Relaxed surfaces of Sc4SeS2 (Cmcm)

Miller indices refer to the conventional cell with roughly a = 3.6 Å, b = 11.9 Å, c = 12.2 Å. A slab's termination, or an adsorbate's site, needn't be the most stable one. Unless it was free, the lattice is the bulk crystal's, which may come from another functional.

A (130) slab (16 S, 32 Sc and 8 Se atoms), relaxed in r2SCAN with the first 28 atoms held:
56
Lattice="8.1023 0 0 0 12.3254 0 0 0 24.6163" pbc="T T F"
Se 5.567 9.244 10.137
Sc 0.187 9.244 10.157
Sc 3.249 7.646 10.484
Sc 3.249 10.842 10.484
S 0.812 6.92 10.722
S 0.812 11.568 10.722
Sc 6.481 0 10.965
Sc 6.481 6.163 10.965
S 4.049 0.757 11.207
S 4.049 5.405 11.207
Sc 1.611 1.484 11.445
Sc 1.611 4.679 11.445
Sc 4.673 3.081 11.772
Se 7.396 3.081 11.792
Se 3.136 9.244 12.824
Sc 5.859 9.244 12.844
Sc 0.819 7.646 13.171
Sc 0.819 10.842 13.171
S 6.483 6.92 13.409
S 6.483 11.568 13.409
Sc 4.051 0 13.652
Sc 4.051 6.163 13.652
S 1.618 0.757 13.894
S 1.618 5.405 13.894
Sc 7.283 1.484 14.132
Sc 7.283 4.679 14.132
Sc 2.243 3.081 14.459
Se 4.965 3.081 14.479
Se 7.947 9.244 7.438
Sc 2.557 9.244 7.674
S 3.17 6.838 7.832
S 3.17 11.65 7.832
Sc 5.586 7.695 7.961
Sc 5.586 10.793 7.961
S 6.51 0.779 8.302
S 6.51 5.384 8.302
Sc 0.704 6.457 8.345
Sc 0.704 12.031 8.345
Sc 4.107 1.458 8.83
Sc 4.107 4.705 8.83
Se 1.766 3.081 9.005
Sc 7.033 3.081 9.141
Sc 3.499 9.244 15.476
Se 0.664 9.244 15.611
Sc 6.426 7.62 15.787
Sc 6.426 10.868 15.787
Sc 1.726 0.295 16.271
Sc 1.726 5.868 16.271
S 4.022 6.942 16.314
S 4.022 11.547 16.314
Sc 4.946 1.532 16.655
Sc 4.946 4.631 16.655
S 7.363 0.676 16.784
S 7.363 5.487 16.784
Sc 7.975 3.081 16.942
Se 2.585 3.081 17.178

A (023) slab (32 S, 64 Sc and 16 Se atoms), relaxed in r2SCAN with the first 46 atoms held:
112
Lattice="7.2471 0 0 1.8118 21.8371 0 0 0 28.4659" pbc="T T F"
Sc 1.812 11.328 11.905
Sc 5.435 11.328 11.905
S 3.624 13.098 12.236
S 7.247 13.098 12.236
S 3.624 2.409 12.393
S 7.247 2.409 12.393
Se 3.624 9.199 12.385
Se 7.247 9.199 12.385
Sc 1.812 14.88 12.537
Sc 5.435 14.88 12.537
S 1.812 5.514 12.682
S 5.435 5.514 12.682
Se 3.624 20.562 12.689
Se 7.247 20.562 12.689
S 3.624 16.662 12.838
S 7.247 16.662 12.838
Sc 1.812 18.433 13.169
Sc 5.435 18.433 13.169
Sc 3.624 0.402 13.836
Sc 7.247 0.402 13.836
Sc 1.812 3.36 13.923
Sc 5.435 3.36 13.923
Sc 3.624 6.442 14.233
Sc 7.247 6.442 14.233
Sc 1.812 9.524 14.543
Sc 5.435 9.524 14.543
Sc 3.624 12.481 14.63
Sc 7.247 12.481 14.63
Sc 3.624 16.288 15.297
Sc 7.247 16.288 15.297
S 1.812 18.058 15.627
S 5.435 18.058 15.627
S 1.812 7.369 15.784
S 5.435 7.369 15.784
Se 1.812 14.159 15.777
Se 5.435 14.159 15.777
Sc 3.624 19.84 15.929
Sc 7.247 19.84 15.929
Se 3.624 3.685 16.08
Se 7.247 3.685 16.08
S 3.624 10.475 16.073
S 7.247 10.475 16.073
S 1.812 21.623 16.23
S 5.435 21.623 16.23
Sc 1.812 1.556 16.561
Sc 5.435 1.556 16.561
Sc 1.812 18.856 7.524
Sc 3.464 21.643 7.773
Sc 7.407 21.644 7.774
Sc 3.624 2.586 7.878
Sc 7.247 2.593 7.936
S 1.813 8.188 8.592
S 5.434 8.188 8.592
Sc 3.624 6.453 8.671
Sc 7.247 6.458 8.677
S 3.727 19.327 8.918
S 7.143 19.326 8.917
Se 1.818 4.284 9.119
Se 5.43 4.284 9.119
S 3.623 0.576 9.263
S 1.811 11.66 9.277
S 5.436 11.662 9.28
S 7.247 0.618 9.449
Sc 3.623 9.785 9.574
Sc 7.247 9.783 9.573
Se 1.812 15.422 9.642
Se 5.435 15.418 9.701
Sc 3.622 13.386 9.822
Sc 7.249 13.386 9.822
Sc 3.604 17.288 10.435
Sc 7.266 17.289 10.436
Sc 1.81 20.215 10.488
Sc 5.436 20.291 10.524
Sc 1.841 1.861 10.619
Sc 5.406 1.86 10.619
Sc 3.624 4.593 11.179
Sc 7.247 4.589 11.18
Sc 1.81 7.539 11.163
Sc 5.438 7.539 11.163
Sc 1.814 5.345 17.302
Sc 5.433 5.344 17.302
Sc 3.624 8.295 17.286
Sc 7.247 8.291 17.287
Sc 1.782 11.023 17.847
Sc 5.465 11.024 17.847
Sc 7.246 14.429 17.942
Sc 3.625 14.506 17.978
Sc 1.831 17.433 18.031
Sc 5.416 17.432 18.03
Sc 1.814 21.335 18.644
Sc 5.433 21.335 18.644
Se 3.623 19.299 18.823
Se 7.247 19.303 18.765
Sc 3.623 3.1 18.893
Sc 7.247 3.099 18.892
S 3.623 12.266 19.017
S 1.812 1.224 19.188
S 5.435 1.222 19.186
S 7.247 12.308 19.203
Se 1.806 8.6 19.347
Se 5.441 8.6 19.347
S 1.708 15.394 19.547
S 5.539 15.395 19.549
Sc 3.624 6.426 19.789
Sc 7.247 6.431 19.795
S 1.811 4.696 19.874
S 5.436 4.696 19.874
Sc 3.624 10.291 20.53
Sc 7.247 10.298 20.588
Sc 1.972 13.077 20.693
Sc 5.275 13.077 20.692
Sc 3.623 15.864 20.942

A (132) slab (20 S, 40 Sc and 10 Se atoms), relaxed in r2SCAN with the first 22 atoms held:
70
Lattice="8.1023 0 0 -3.2407 13.4462 0 0 0 26.82" pbc="T T F"
Se -0.105 5.582 11.42
Sc 2.618 5.574 11.438
S 0.808 9.747 11.472
Sc -1.63 10.318 11.98
Sc 5.68 6.908 12.376
S 3.242 7.479 12.885
Se 4.155 11.644 12.937
Sc 1.433 11.652 12.919
S 4.049 0.562 13.33
Sc -1.63 13.247 13.258
Sc 6.481 1.353 13.41
Sc 0.81 8.076 13.41
S 0.812 2.144 13.49
Sc 3.249 2.905 13.562
Sc 0.187 4.5 13.901
Se 5.567 4.508 13.883
S -1.623 8.673 13.935
Sc 4.042 9.244 14.444
Sc 3.249 5.834 14.84
S 0.812 6.405 15.348
Sc -0.998 10.577 15.382
Se 1.725 10.57 15.4
S 0.046 9.605 7.88
Se 4.117 0.722 8.022
Sc 2.421 8.769 7.988
S 0.712 2.761 8.073
S 5.533 4.278 8.327
Sc 1.537 0.494 8.449
Sc 6.457 1.93 8.468
Se 2.226 6.14 8.538
Sc 3.112 3.469 8.637
Sc -2.315 10.298 8.726
Sc -0.175 4.965 8.755
S 3.328 10.901 8.846
Sc 4.842 6.617 9.092
Sc 0.941 11.388 9.46
Sc 0.053 7.963 9.911
S 5.711 8.515 10.433
Se -1.395 12.372 10.438
Sc 3.984 12.752 10.414
Sc 4.019 0.911 10.788
S 6.458 1.643 10.92
Sc 0.717 2.668 10.877
Sc 5.643 4.011 11.003
S 3.215 3.226 11.093
Sc 3.329 9.368 11.061
S -1.595 12.926 15.727
Sc 6.393 6.783 15.759
Sc 4.08 12.14 15.817
Sc 4.143 0.037 15.943
S 6.505 1.062 15.9
Sc 0.842 1.795 16.032
Sc 5.738 3.4 16.406
Se 3.015 3.78 16.382
S 4.011 7.636 16.387
Sc 1.567 8.188 16.909
Sc 0.679 4.763 17.36
Sc 4.88 9.535 17.728
S 6.394 5.251 17.974
Sc 3.935 5.854 18.095
Sc 1.795 11.187 18.065
Sc -1.492 12.682 18.183
Se -0.606 10.012 18.282
Sc 6.506 0.775 18.352
Sc 3.323 2.211 18.371
S 4.189 11.873 18.493
S 0.908 13.391 18.747
Se 0.744 1.983 18.798
Sc -0.801 7.382 18.832
S 1.574 6.547 18.94

A (001) slab (8 S, 16 Sc and 4 Se atoms), relaxed in r2SCAN with the first 8 atoms held:
28
Lattice="3.6235 0 0 0 12.0175 0 0 0 27.2254" pbc="T T F"
Sc 0 3.289 12.015
Sc 1.812 9.298 12.015
Sc 1.812 0.799 13.613
Se 1.812 4.775 13.613
Sc 0 6.808 13.613
Se 0 10.784 13.613
Sc 0 3.289 15.21
Sc 1.812 9.298 15.21
Sc 1.812 11.331 7.583
Se 0 1.324 7.744
Sc 0 8.979 8.965
Sc 1.812 2.82 9.132
S 0 4.531 9.668
S 1.812 10.455 9.867
Sc 0 0.153 10.292
Sc 1.812 5.843 10.973
S 0 7.68 11.188
S 1.812 1.651 11.311
S 0 7.66 15.915
S 1.812 1.671 16.037
Sc 0 11.851 16.252
Sc 1.812 6.161 16.934
S 0 4.447 17.359
S 1.812 10.54 17.557
Sc 0 8.828 18.094
Sc 1.812 2.97 18.261
Se 1.812 7.333 19.481
Sc 0 5.322 19.642

A (023) slab (16 S, 32 Sc and 8 Se atoms), relaxed in r2SCAN with the first 23 atoms held:
56
Lattice="3.6235 0 0 1.8118 21.8371 0 0 0 28.1557" pbc="T T F"
Sc 1.812 11.328 11.905
S 3.624 13.098 12.236
S 3.624 2.409 12.393
Se 3.624 9.199 12.385
Sc 1.812 14.88 12.537
S 1.812 5.514 12.682
Se 3.624 20.562 12.689
S 3.624 16.662 12.838
Sc 1.812 18.433 13.169
Sc 3.624 0.402 13.836
Sc 1.812 3.36 13.923
Sc 3.624 6.442 14.233
Sc 1.812 9.524 14.543
Sc 3.624 12.481 14.63
Sc 3.624 16.288 15.297
S 1.812 18.058 15.627
S 1.812 7.369 15.784
Se 1.812 14.159 15.777
Sc 3.624 19.84 15.929
Se 3.624 3.685 16.08
S 3.624 10.475 16.073
S 1.812 21.623 16.23
Sc 1.812 1.556 16.561
Sc 1.812 19.041 7.231
Sc 3.624 21.608 7.727
Sc 3.624 2.642 7.877
S 1.812 8.176 8.588
Sc 3.624 6.44 8.67
S 3.624 19.304 8.948
Se 1.812 4.258 9.149
S 3.624 0.642 9.312
S 1.812 11.653 9.279
Sc 3.624 9.777 9.57
Se 1.812 15.411 9.67
Sc 3.624 13.379 9.818
Sc 3.624 17.262 10.442
Sc 1.812 20.266 10.459
Sc 1.812 1.846 10.636
Sc 3.624 4.592 11.193
Sc 1.812 7.534 11.158
Sc 1.812 5.343 17.295
Sc 3.624 8.291 17.295
Sc 1.812 11.026 17.841
Sc 3.624 14.511 17.962
Sc 1.812 17.416 18.056
Sc 1.812 21.34 18.645
Se 3.624 19.311 18.754
Sc 3.624 3.101 18.891
S 3.624 12.314 19.052
S 1.812 1.225 19.187
Se 1.812 8.608 19.376
S 1.812 15.377 19.537
Sc 3.624 6.429 19.784
S 1.812 4.697 19.867
Sc 3.624 10.356 20.555
Sc 1.812 13.045 20.6

A (131) slab (16 S, 32 Sc and 8 Se atoms), relaxed in r2SCAN with the first 17 atoms held:
56
Lattice="8.1023 0 0 2.4308 12.6149 0 0 0 25.0286" pbc="T T F"
Sc 3.249 8.406 10.756
S 8.914 9.065 11.143
Sc 6.481 9.753 11.542
S 4.049 10.441 11.94
Sc 9.714 11.1 12.327
Sc 8.921 4.711 12.701
Se 3.136 6.346 12.703
Sc 5.859 6.342 12.722
S 6.483 3.951 12.779
S 1.618 2.368 12.93
Sc 4.051 3.159 12.855
Sc 7.283 1.607 13.008
Sc 4.673 12.591 12.987
Se 7.396 12.587 13.007
Sc 8.921 7.833 13.382
S 6.483 8.492 13.769
Sc 4.051 9.18 14.167
S 6.563 3.653 7.286
S 3.223 5.116 7.284
Se 7.933 7.982 7.445
Sc 5.634 5.958 7.633
Sc 2.491 7.495 7.65
Se 1.804 1.522 7.762
Sc 0.893 4.154 7.814
Sc 4.199 2.869 7.889
Sc 7.267 1.435 8.123
Sc 5.573 8.945 8.333
S 3.184 9.777 8.358
Sc 8.865 10.297 8.998
S 6.487 11.075 9.206
Sc 4.112 11.697 9.703
Sc 3.285 5.325 9.977
Sc 8.34 6.944 9.959
Sc 6.468 3.954 10.105
S 8.964 4.58 10.236
Se 5.617 6.953 10.166
Sc 4.764 0.586 10.312
Se 7.454 0.233 10.381
Sc 1.632 2.23 10.436
S 4.076 2.981 10.363
S 9.682 9.925 14.539
Sc 7.231 10.551 14.963
Sc 6.506 4.221 15.256
Sc 3.468 5.835 15.292
Sc 5.04 1.164 15.442
Sc 1.772 2.477 15.369
Sc 2.448 12.062 15.502
S 4.108 3.463 15.59
Se 8.803 6.012 15.586
S 7.431 1.894 15.763
Se 2.656 0.02 15.948
Sc 6.387 7.387 15.966
S 3.983 7.898 16.609
Sc 9.636 8.587 16.579
Sc 4.888 10.189 17.035
S 7.288 9.361 17.308

A (011) slab (12 S, 24 Sc and 6 Se atoms), relaxed in r2SCAN with the first 17 atoms held:
42
Lattice="3.6235 0 0 0 17.2144 0 0 0 28.2148" pbc="T T F"
Se 0 7.044 11.804
Sc 1.812 9.226 11.752
Sc 1.812 1.016 12.16
S 0 10.896 12.425
Sc 0 3.977 13.072
Sc 1.812 12.584 13.072
S 0 14.272 13.718
Sc 1.812 6.938 13.983
Se 0 0.91 14.34
Sc 1.812 15.943 14.391
Sc 0 9.82 14.651
S 1.812 4.581 14.775
S 0 7.568 15.67
Sc 1.812 2.329 15.795
Se 1.812 11.239 16.106
Sc 0 13.42 16.054
Sc 0 5.211 16.463
Se 1.812 2.901 7.708
Sc 0 5.006 7.668
S 1.812 6.757 7.888
Sc 1.812 0.374 8.67
Sc 0 8.156 9.16
S 1.812 10.05 9.234
Sc 0 2.793 9.801
Sc 0 11.636 10.104
Sc 1.812 5.682 10.295
Se 1.812 13.651 10.346
S 0 0.352 10.44
S 1.812 3.435 11.431
Sc 0 15.297 11.469
S 1.812 15.118 16.774
Sc 0 17.009 16.994
Sc 1.812 7.762 17.515
S 1.812 1.169 18.217
Sc 0 11.097 18.321
Sc 0 2.876 18.479
Se 1.812 5.088 18.544
Sc 1.812 13.825 18.888
S 0 8.739 18.981
Sc 0 6.532 20.06
S 1.812 11.642 20.062
Sc 1.812 9.148 20.64

A (012) slab (16 S, 32 Sc and 8 Se atoms), relaxed in r2SCAN with the first 18 atoms held:
56
Lattice="3.6235 0 0 0 27.011 0 0 0 26.5094" pbc="T T F"
Sc 0 12.533 11.119
Se 1.812 26.425 11.317
S 0 22.807 12.074
S 1.812 19.689 12.177
Se 0 16.071 12.934
Sc 1.812 2.952 13.132
Sc 1.812 6.812 13.316
Sc 0 0.007 13.417
S 0 8.61 13.421
Sc 1.812 10.416 13.496
Sc 1.812 23.921 13.496
S 0 12.222 13.572
Sc 0 20.825 13.576
Sc 1.812 14.02 13.677
Sc 1.812 17.88 13.861
Se 0 4.76 14.059
S 1.812 1.142 14.816
S 0 25.036 14.919
Se 0 5.146 7.719
Sc 1.812 19.208 7.706
S 0 24.88 7.655
S 0 1.393 7.852
Sc 0 16.552 7.944
Sc 1.812 23.181 7.976
Sc 1.812 3.157 8.214
Sc 1.812 7.009 8.414
Sc 1.812 26.591 8.419
Sc 1.812 12.557 8.602
Se 0 21.079 8.695
S 0 14.277 9.18
S 1.812 17.425 9.457
Sc 0 24.61 10.295
Sc 0 1.38 10.473
Sc 0 5.025 10.532
Sc 0 18.892 10.477
Se 1.812 10.622 10.588
S 1.812 3.196 10.682
Sc 1.812 15.295 10.742
Sc 1.812 21.682 10.685
S 1.812 6.802 10.85
Sc 0 8.604 10.823
Se 1.812 21.525 15.543
Sc 0 15.878 15.764
Sc 0 2.589 15.938
Sc 0 8.322 15.913
Sc 0 12.271 16.015
Sc 1.812 5.352 16.187
Sc 0 19.313 16.199
S 1.812 14.056 16.303
Sc 1.812 26.075 16.3
Se 1.812 10.282 16.376
S 1.812 17.596 16.492
Sc 0 23.292 16.614
S 0 6.556 17.62
S 1.812 3.127 17.665
Sc 0 4.407 18.712

A (021) slab (8 S, 16 Sc and 4 Se atoms), relaxed in r2SCAN with the first 13 atoms held:
28
Lattice="3.6235 0 0 1.8118 13.712 0 0 0 26.1857" pbc="T T F"
Sc 1.812 13.225 11.024
Sc 1.812 8.28 11.299
S 1.812 10.767 11.286
S 3.624 4.033 11.536
Sc 1.812 5.408 12.699
Se 1.812 0.404 12.851
Sc 3.624 10.806 13.093
Se 3.624 7.495 13.335
Sc 3.624 2.491 13.487
S 1.812 3.866 14.65
S 1.812 10.844 14.9
Sc 1.812 13.331 14.887
Sc 1.812 8.386 15.161
Se 1.812 11.773 7.806
Sc 3.624 13.664 8.33
S 3.624 1.487 9.132
S 3.624 8.196 9.47
Sc 3.624 10.686 9.53
Sc 3.624 5.791 9.84
Sc 1.812 2.337 10.749
Sc 3.624 5.623 15.496
Sc 1.812 2.13 16.469
Sc 3.624 10.927 16.632
S 3.624 13.395 16.68
S 1.812 6.595 17.113
Sc 3.624 8.2 17.889
Sc 1.812 13.106 18.372
Se 1.812 10.285 18.574

A (045) slab (24 S, 48 Sc and 12 Se atoms), relaxed in r2SCAN with the first 35 atoms held:
84
Lattice="3.6235 0 0 1.8118 38.8623 0 0 0 27.6619" pbc="T T F"
S 1.812 21.701 11.541
Se 3.624 25.398 11.567
Sc 3.624 3.779 11.839
S 3.624 29.295 11.759
Sc 1.812 6.718 12.184
Sc 3.624 16.508 12.245
Sc 1.812 31.044 12.214
Sc 1.812 19.447 12.589
S 3.624 32.793 12.67
S 3.624 1.525 12.888
Se 3.624 36.691 12.861
Sc 1.812 10.452 13.18
Sc 3.624 22.49 13.167
Sc 1.812 34.528 13.154
S 1.812 4.593 13.446
Se 3.624 8.289 13.473
S 3.624 12.187 13.664
Sc 1.812 25.533 13.745
Sc 1.812 13.936 14.12
Sc 3.624 28.472 14.089
Sc 1.812 38.262 14.15
Sc 1.812 2.338 14.495
S 3.624 15.685 14.576
Se 3.624 19.582 14.767
S 1.812 23.278 14.793
Sc 3.624 5.381 15.073
Sc 1.812 17.42 15.06
Sc 3.624 32.205 15.086
S 3.624 26.347 15.352
Se 1.812 30.043 15.379
S 1.812 33.94 15.57
Sc 1.812 8.425 15.651
Sc 3.624 11.363 15.995
Sc 3.624 35.689 16.026
Sc 1.812 21.153 16.056
Sc 3.624 22.894 7.664
S 1.812 24.659 7.706
Se 1.812 20.787 7.904
Sc 1.812 34.297 7.91
Sc 3.624 38.225 8.094
Sc 3.624 2.009 8.423
S 1.812 28.094 8.647
Sc 3.624 26.2 8.804
S 3.624 35.765 8.884
Sc 1.812 18.383 9.172
Se 1.812 31.826 9.302
Sc 3.624 29.744 9.354
Sc 3.624 5.875 9.582
S 1.812 7.604 9.675
Se 1.812 3.647 9.764
S 1.812 38.764 9.756
Sc 3.624 20.926 9.987
Sc 1.812 23.851 10.22
Sc 3.624 33.584 10.326
S 1.812 11.024 10.597
Sc 1.812 36.423 10.583
Sc 3.624 9.128 10.743
S 3.624 18.603 10.933
Sc 1.812 1.124 11.056
Sc 1.812 27.541 11.225
Sc 3.624 12.703 11.272
Se 1.812 14.734 11.284
Sc 3.624 24.071 16.372
Se 3.624 2.526 16.605
S 1.812 6.187 16.606
Sc 1.812 0.266 16.743
S 1.812 37.399 16.716
Se 1.812 13.169 16.902
Sc 3.624 15.193 16.965
Sc 1.812 26.749 17.16
S 3.624 9.222 17.289
Sc 3.624 18.762 17.494
S 1.812 16.866 17.645
Sc 3.624 30.178 17.592
Sc 1.812 4.132 17.895
Sc 1.812 33.015 17.87
Sc 3.624 6.842 18.153
Se 1.812 24.208 18.465
S 3.624 27.902 18.498
S 1.812 20.276 18.565
Sc 3.624 22.005 18.667
S 1.812 30.919 19.248
Sc 3.624 25.822 19.816
Sc 1.812 28.498 20.099

A (045) slab (24 S, 48 Sc and 12 Se atoms), relaxed in r2SCAN with the first 35 atoms held:
84
Lattice="3.6235 0 0 1.8118 38.8623 0 0 0 27.6487" pbc="T T F"
S 1.812 4.593 11.527
Se 3.624 8.289 11.554
S 3.624 12.187 11.745
Sc 1.812 25.533 11.826
Sc 1.812 13.936 12.201
Sc 3.624 28.472 12.17
Sc 1.812 38.262 12.231
Sc 1.812 2.338 12.576
S 3.624 15.685 12.657
Se 3.624 19.582 12.848
S 1.812 23.278 12.875
Sc 1.812 17.42 13.141
Sc 3.624 5.381 13.154
Sc 3.624 32.205 13.167
S 3.624 26.347 13.433
Se 1.812 30.043 13.46
Sc 1.812 8.425 13.732
S 1.812 33.94 13.651
Sc 3.624 11.363 14.076
Sc 1.812 21.153 14.137
Sc 3.624 35.689 14.107
Sc 3.624 24.092 14.482
S 1.812 37.438 14.562
Se 3.624 2.473 14.754
S 1.812 6.17 14.78
Sc 1.812 0.311 15.046
Sc 3.624 15.097 15.073
Sc 1.812 27.135 15.06
S 3.624 9.238 15.339
Se 1.812 12.935 15.365
S 1.812 16.832 15.557
Sc 3.624 30.178 15.637
Sc 1.812 4.045 16.043
Sc 3.624 18.581 16.012
Sc 1.812 33.117 15.982
Sc 3.624 5.79 7.649
S 1.812 7.556 7.699
Se 1.812 3.688 7.886
Sc 3.624 21.093 8.133
Sc 1.812 23.769 8.407
S 1.812 10.995 8.639
Sc 3.624 9.094 8.793
S 3.624 18.681 8.991
Sc 1.812 1.286 9.152
Sc 3.624 12.661 9.353
Se 1.812 14.693 9.429
Sc 1.812 27.625 9.57
S 1.812 21.694 9.736
Se 3.624 25.402 9.742
S 3.624 29.357 9.661
Sc 3.624 3.82 9.973
Sc 1.812 6.743 10.21
Sc 3.624 16.516 10.286
Sc 1.812 19.409 10.629
S 3.624 32.771 10.585
Sc 1.812 30.876 10.735
S 3.624 1.493 10.919
Sc 3.624 22.868 11.053
Sc 1.812 10.425 11.212
Sc 1.812 34.452 11.262
Se 3.624 36.486 11.272
Sc 3.624 6.963 16.359
Se 1.812 24.34 16.534
S 1.812 20.299 16.702
Sc 3.624 22.029 16.73
S 3.624 27.9 16.656
Se 3.624 34.896 16.935
Sc 1.812 36.928 16.952
Sc 1.812 9.654 17.141
S 1.812 30.985 17.266
Sc 3.624 1.645 17.48
Sc 3.624 13.081 17.58
S 3.624 38.609 17.628
Sc 1.812 15.92 17.859
Sc 3.624 25.816 17.922
Sc 1.812 28.631 18.292
S 1.812 3.165 18.549
Se 1.812 7.109 18.452
S 3.624 10.801 18.481
Sc 3.624 4.896 18.65
Sc 3.624 31.155 18.996
S 1.812 13.822 19.234
Sc 3.624 8.724 19.802
Sc 1.812 11.398 20.082

A (012) slab (16 S, 32 Sc and 8 Se atoms), relaxed in r2SCAN with the first 26 atoms held:
56
Lattice="3.6235 0 0 0 27.011 0 0 0 25.7639" pbc="T T F"
Se 0 5.378 10.948
Sc 1.812 19.27 11.146
Sc 1.812 23.129 11.33
Sc 0 16.325 11.432
S 0 24.928 11.436
Sc 1.812 13.228 11.511
Sc 1.812 26.733 11.511
S 0 1.528 11.586
Sc 0 10.131 11.59
Sc 1.812 3.326 11.692
Sc 1.812 7.186 11.876
Se 0 21.078 12.074
S 1.812 17.46 12.83
S 0 14.343 12.934
Se 1.812 10.725 13.69
Sc 0 24.616 13.888
Sc 0 1.465 14.072
S 1.812 3.263 14.178
Sc 1.812 21.671 14.174
Sc 0 5.069 14.253
S 1.812 6.875 14.328
Sc 1.812 15.478 14.332
Sc 0 18.575 14.253
Sc 0 8.673 14.434
Sc 0 12.533 14.618
Se 1.812 26.425 14.816
S 0 3.721 7.469
Sc 0 13.862 8.445
S 1.812 19.565 8.51
Sc 1.812 11.084 8.715
S 1.812 23.112 8.691
Se 1.812 26.896 8.654
Sc 1.812 4.786 8.757
Sc 0 17.85 8.788
Sc 0 7.692 9.003
Sc 0 24.894 9.001
Sc 0 1.866 9.096
Sc 0 21.286 9.231
Se 1.812 15.671 9.437
S 0 12.103 10.135
S 1.812 9.014 10.17
S 1.812 19.699 15.629
S 0 22.789 15.594
Se 0 16.132 16.327
Sc 1.812 10.517 16.533
Sc 1.812 2.925 16.668
Sc 1.812 6.909 16.762
Sc 1.812 24.11 16.761
Sc 0 0.005 17.007
Sc 1.812 13.952 16.976
Sc 0 20.719 17.049
Se 0 4.907 17.11
S 0 8.69 17.072
S 0 12.237 17.254
Sc 1.812 17.941 17.319
S 1.812 1.07 18.295
